Relaxed structures: C2/m Al2O3(100) on Pmmn CrSBr(001)

4 cells of Al2O3(100) on 4 of CrSBr(001), with [010] along [110]; the film is strained by +3.5% and −0.7% in the plane and −1.0% along its normal. The learned potential PET-MAD placed the film on the substrate, for up to three pairs of terminations. DFT then relaxed up to 6 Å on each side of the interface, with the rest of the substrate held and the rest of the film rigid, and the same atoms of each slab alone.

The interface (64 Al, 24 Br, 24 Cr, 96 O and 24 S atoms), relaxed in r2SCAN+rVV10:
232
Lattice="3.5253 4.7459 0 -10.5758 4.7459 0 0 0 60.48" pbc="T T F"
Br -3.525 2.373 7.571
Br 0 2.373 7.571
Br -7.051 7.119 7.571
Br -3.525 7.119 7.571
Cr -5.288 2.373 9.348
Cr -1.763 2.373 9.348
Cr 1.763 2.373 9.348
Cr -5.288 7.119 9.348
S -8.813 4.746 9.752
S -5.288 4.746 9.752
S -1.763 4.746 9.752
S 1.763 4.746 9.752
S -3.525 2.373 10.961
S 0 2.373 10.961
S -7.051 7.119 10.961
S -3.525 7.119 10.961
Cr 0 0 11.365
Cr -7.05 4.746 11.365
Cr -3.525 4.746 11.365
Cr 0 4.746 11.365
Br -8.813 4.746 13.142
Br -5.288 4.746 13.142
Br -1.763 4.746 13.142
Br 1.763 4.746 13.142
Br -3.525 2.373 15.544
Br 0 2.373 15.544
Br -7.051 7.119 15.544
Br -3.525 7.119 15.544
Cr -5.288 2.373 17.322
Cr -1.763 2.373 17.322
Cr 1.763 2.373 17.322
Cr -5.288 7.119 17.322
S -8.813 4.746 17.726
S -5.288 4.746 17.726
S -1.763 4.746 17.726
S 1.763 4.746 17.726
S -3.525 2.373 18.934
S 0 2.373 18.934
S -7.051 7.119 18.934
S -3.525 7.119 18.934
Cr 0 0 19.339
Cr -7.05 4.746 19.339
Cr -3.525 4.746 19.339
Cr 0 4.746 19.339
Br -8.813 4.746 21.116
Br -5.288 4.746 21.116
Br -1.763 4.746 21.116
Br 1.763 4.746 21.116
Br -3.525 2.373 23.518
Br 0 2.373 23.518
Br -7.051 7.119 23.518
Br -3.525 7.119 23.518
Cr -5.288 2.376 25.297
Cr -1.763 2.37 25.297
Cr 1.762 2.376 25.297
Cr -5.287 7.117 25.297
S -8.813 4.746 25.706
S -5.289 4.747 25.707
S -1.763 4.746 25.7
S 1.764 4.745 25.706
S -3.525 2.373 26.908
S -0.001 2.371 26.909
S -7.051 7.119 26.908
S -3.525 7.121 26.909
Cr -3.518 4.748 27.316
Cr -0.007 4.745 27.315
Cr -7.057 4.75 27.32
Cr -7.044 9.488 27.319
Br -8.814 4.746 29.106
Br -5.281 4.75 29.098
Br -1.763 4.747 29.095
Br 1.756 4.742 29.097
O -2.299 1.365 32.145
O -0.537 3.736 32.138
O -6.715 4.915 32.139
O -4.946 7.291 32.134
O 1.377 2.197 32.161
O -4.796 3.377 32.171
O 3.145 4.573 32.166
O -3.032 5.752 32.162
Al -0.465 1.784 32.387
Al 1.3 4.154 32.378
Al -4.877 5.338 32.377
Al -3.112 7.707 32.386
Al -3.54 2.372 32.96
Al -1.777 4.745 32.958
Al -7.948 5.932 32.956
Al -6.18 8.304 32.956
O -2.642 3.549 33.948
O -8.811 4.734 33.947
O -0.881 5.92 33.948
O -7.049 7.107 33.944
O -0.491 1.79 34.198
O 1.271 4.161 34.193
O -4.902 5.346 34.192
O -3.14 7.717 34.197
Al 0.42 2.954 35.139
Al -5.753 4.137 35.136
Al 2.181 5.325 35.137
Al -3.991 6.508 35.139
Al -2.722 3.624 35.825
Al -8.891 4.812 35.825
Al -0.96 5.997 35.825
Al -7.128 7.184 35.824
O -4.524 3.145 35.89
O -2.762 5.517 35.892
O -8.929 6.706 35.891
O -7.167 9.078 35.89
O -2.551 1.562 36.015
O -0.788 3.936 36.016
O -6.957 5.121 36.015
O -5.196 7.494 36.015
O -2.6 3.518 37.748
O -8.769 4.705 37.748
O -0.838 5.891 37.748
O -7.007 7.078 37.748
Al -2.423 1.436 37.919
O -0.612 1.912 37.892
O -6.781 3.098 37.892
Al -0.66 3.809 37.919
O 1.151 4.285 37.892
Al -6.83 4.996 37.919
O -5.018 5.471 37.892
Al -5.067 7.369 37.919
Al 0.615 0.924 38.681
Al 2.378 3.297 38.681
Al -3.791 4.484 38.681
Al -2.029 6.857 38.681
O 1.542 2.077 39.638
O -4.627 3.264 39.638
O 3.305 4.45 39.638
O -2.864 5.637 39.638
O -2.528 1.53 39.77
O -0.765 3.903 39.77
O -6.934 5.089 39.77
O -5.171 7.462 39.77
Al -1.602 2.684 40.728
Al -7.771 3.87 40.728
Al 0.161 5.057 40.728
Al -6.008 6.243 40.728
O -0.374 1.694 41.514
Al 1.436 2.167 41.489
Al -4.733 3.354 41.489
O 1.388 4.067 41.514
Al 3.199 4.54 41.489
O -4.781 5.253 41.514
Al -2.97 5.727 41.489
O -3.018 7.626 41.514
O -2.791 3.652 41.66
O -8.96 4.839 41.66
O -1.028 6.025 41.66
O -7.197 7.212 41.66
O -4.601 3.236 43.392
O -2.838 5.609 43.392
O -9.008 6.795 43.392
O -7.245 9.168 43.392
O -2.612 1.63 43.536
O -0.85 4.003 43.536
O -7.019 5.189 43.536
O -5.256 7.562 43.536
Al -2.661 3.527 43.563
Al -8.83 4.713 43.563
Al -0.899 5.9 43.563
Al -7.068 7.087 43.563
Al -1.385 0.642 44.325
Al 0.377 3.015 44.325
Al -5.792 4.202 44.325
Al -4.029 6.574 44.325
O -0.459 1.795 45.282
O -6.628 2.982 45.282
O 1.304 4.168 45.282
O -4.865 5.354 45.282
O -2.766 3.621 45.414
O -8.935 4.807 45.414
O -1.003 5.994 45.414
O -7.172 7.18 45.414
Al -3.603 2.401 46.372
Al -1.84 4.774 46.372
Al -8.009 5.961 46.372
Al -6.247 8.334 46.372
Al -0.565 1.885 47.133
Al -6.734 3.071 47.133
Al 1.198 4.258 47.133
Al -4.971 5.444 47.133
O -2.375 1.411 47.158
O -0.613 3.784 47.158
O -6.782 4.971 47.158
O -5.019 7.344 47.158
O 1.377 2.184 47.304
O -4.792 3.37 47.304
O 3.14 4.557 47.304
O -3.029 5.743 47.304
O -0.437 1.766 49.029
O 1.326 4.139 49.029
O -4.843 5.325 49.029
O -3.08 7.698 49.029
O -2.871 3.741 49.148
O -9.041 4.928 49.148
O -1.109 6.114 49.148
O -7.278 7.301 49.148
Al 1.496 2.072 49.229
Al -4.673 3.259 49.229
Al 3.259 4.445 49.229
Al -2.911 5.632 49.229
Al -1.642 2.749 49.905
Al -7.811 3.936 49.905
Al 0.12 5.122 49.905
Al -6.049 6.309 49.905
O -2.494 1.54 50.846
O -0.731 3.913 50.846
O -6.9 5.1 50.846
O -5.138 7.473 50.846
O 1.416 2.151 51.104
O -4.753 3.338 51.104
O 3.179 4.524 51.104
O -2.991 5.711 51.104
Al 0.549 0.955 52.097
Al 2.312 3.328 52.097
Al -3.857 4.515 52.097
Al -2.095 6.887 52.097
Al -2.522 1.547 52.658
Al -0.76 3.92 52.658
Al -6.929 5.106 52.658
Al -5.166 7.479 52.658
O -0.69 1.971 52.912
O -6.859 3.158 52.912
O -2.601 3.501 52.886
O 1.073 4.344 52.912
O -8.77 4.688 52.886
O -5.097 5.531 52.912
O -0.838 5.874 52.886
O -7.008 7.061 52.886

The strained slab of C2/m Al2O3(100) alone (64 Al and 96 O atoms), relaxed in r2SCAN+rVV10:
160
Lattice="3.5253 4.7459 0 -10.5758 4.7459 0 0 0 34.56" pbc="T T F"
O -2.301 1.362 6.894
O 1.373 2.196 6.92
O -4.796 3.382 6.92
O -0.539 3.735 6.894
O 3.136 4.569 6.92
O -6.708 4.921 6.894
O -3.033 5.755 6.92
O -4.945 7.294 6.894
Al -0.468 1.781 7.144
Al 1.295 4.154 7.144
Al -4.875 5.34 7.144
Al -3.112 7.713 7.144
Al -3.541 2.373 7.71
Al -1.778 4.746 7.71
Al -7.947 5.932 7.71
Al -6.184 8.306 7.71
O -2.644 3.549 8.701
O -8.813 4.735 8.701
O -0.881 5.921 8.701
O -7.05 7.108 8.701
O -0.495 1.789 8.955
O 1.268 4.162 8.955
O -4.901 5.348 8.955
O -3.139 7.721 8.955
Al 0.417 2.952 9.896
Al -5.752 4.138 9.896
Al 2.18 5.325 9.896
Al -3.989 6.511 9.897
O -4.523 3.146 10.646
Al -2.722 3.625 10.579
Al -8.892 4.812 10.579
O -2.761 5.519 10.646
Al -0.96 5.998 10.579
O -8.93 6.705 10.646
Al -7.129 7.184 10.579
O -7.167 9.078 10.646
O -2.552 1.564 10.771
O -0.789 3.937 10.771
O -6.958 5.123 10.771
O -5.196 7.496 10.771
O -2.601 3.52 12.502
O -8.771 4.707 12.502
O -0.839 5.893 12.502
O -7.008 7.079 12.502
O -0.613 1.914 12.647
O -6.782 3.1 12.647
O 1.15 4.287 12.647
O -5.019 5.473 12.647
Al -2.424 1.438 12.673
Al -0.661 3.811 12.673
Al -6.831 4.997 12.673
Al -5.068 7.37 12.673
Al 0.614 0.926 13.435
Al 2.377 3.299 13.435
Al -3.792 4.486 13.435
Al -2.03 6.859 13.435
O 1.541 2.079 14.393
O -4.628 3.265 14.393
O 3.304 4.452 14.393
O -2.866 5.638 14.393
O -2.529 1.532 14.524
O -0.766 3.905 14.524
O -6.935 5.091 14.524
O -5.173 7.464 14.524
Al -1.603 2.685 15.482
Al -7.772 3.872 15.482
Al 0.16 5.058 15.482
Al -6.01 6.245 15.482
Al 1.435 2.169 16.244
Al -4.734 3.356 16.244
Al 3.198 4.542 16.244
Al -2.971 5.728 16.244
O -0.376 1.695 16.269
O 1.387 4.068 16.269
O -4.782 5.255 16.269
O -3.019 7.628 16.269
O -2.792 3.654 16.415
O -8.961 4.841 16.415
O -1.029 6.027 16.415
O -7.199 7.213 16.415
O -4.602 3.238 18.146
O -2.839 5.611 18.146
O -9.009 6.797 18.146
O -7.246 9.17 18.146
O -2.613 1.631 18.291
Al -2.662 3.529 18.317
O -0.851 4.004 18.291
Al -8.832 4.715 18.317
O -7.02 5.191 18.291
Al -0.9 5.902 18.317
Al -7.069 7.088 18.317
O -5.257 7.564 18.291
Al -1.387 0.644 19.079
Al 0.376 3.017 19.079
Al -5.793 4.203 19.079
Al -4.03 6.576 19.079
O -0.46 1.797 20.037
O -6.629 2.983 20.037
O 1.303 4.17 20.037
O -4.866 5.356 20.037
O -2.767 3.623 20.168
O -8.936 4.809 20.168
O -1.004 5.995 20.168
O -7.173 7.182 20.168
Al -3.604 2.403 21.126
Al -1.841 4.776 21.126
Al -8.01 5.963 21.126
Al -6.248 8.336 21.126
O -2.376 1.413 21.913
Al -0.566 1.887 21.888
Al -6.735 3.073 21.888
O -0.614 3.786 21.913
Al 1.197 4.26 21.888
O -6.783 4.973 21.913
Al -4.972 5.446 21.888
O -5.02 7.346 21.913
O 1.376 2.185 22.058
O -4.793 3.372 22.058
O 3.139 4.558 22.058
O -3.03 5.745 22.058
O -0.438 1.768 23.784
O 1.325 4.141 23.784
O -4.844 5.327 23.784
O -3.081 7.7 23.784
O -2.872 3.743 23.903
O -9.042 4.929 23.903
O -1.11 6.116 23.903
O -7.279 7.302 23.903
Al 1.495 2.074 23.983
Al -4.674 3.26 23.983
Al 3.257 4.447 23.983
Al -2.912 5.633 23.983
Al -1.643 2.751 24.66
Al -7.813 3.938 24.66
Al 0.119 5.124 24.66
Al -6.05 6.311 24.66
O -2.495 1.542 25.6
O -0.732 3.915 25.6
O -6.901 5.102 25.6
O -5.139 7.475 25.6
O 1.415 2.153 25.859
O -4.754 3.34 25.859
O 3.178 4.526 25.859
O -2.992 5.713 25.859
Al 0.548 0.957 26.852
Al 2.311 3.33 26.852
Al -3.858 4.516 26.852
Al -2.096 6.889 26.852
Al -2.523 1.549 27.413
Al -0.761 3.922 27.413
Al -6.93 5.108 27.413
Al -5.167 7.481 27.413
O -2.602 3.503 27.641
O -8.771 4.69 27.641
O -0.839 5.876 27.641
O -7.009 7.063 27.641
O -0.691 1.973 27.667
O -6.86 3.16 27.667
O 1.071 4.346 27.667
O -5.098 5.533 27.667
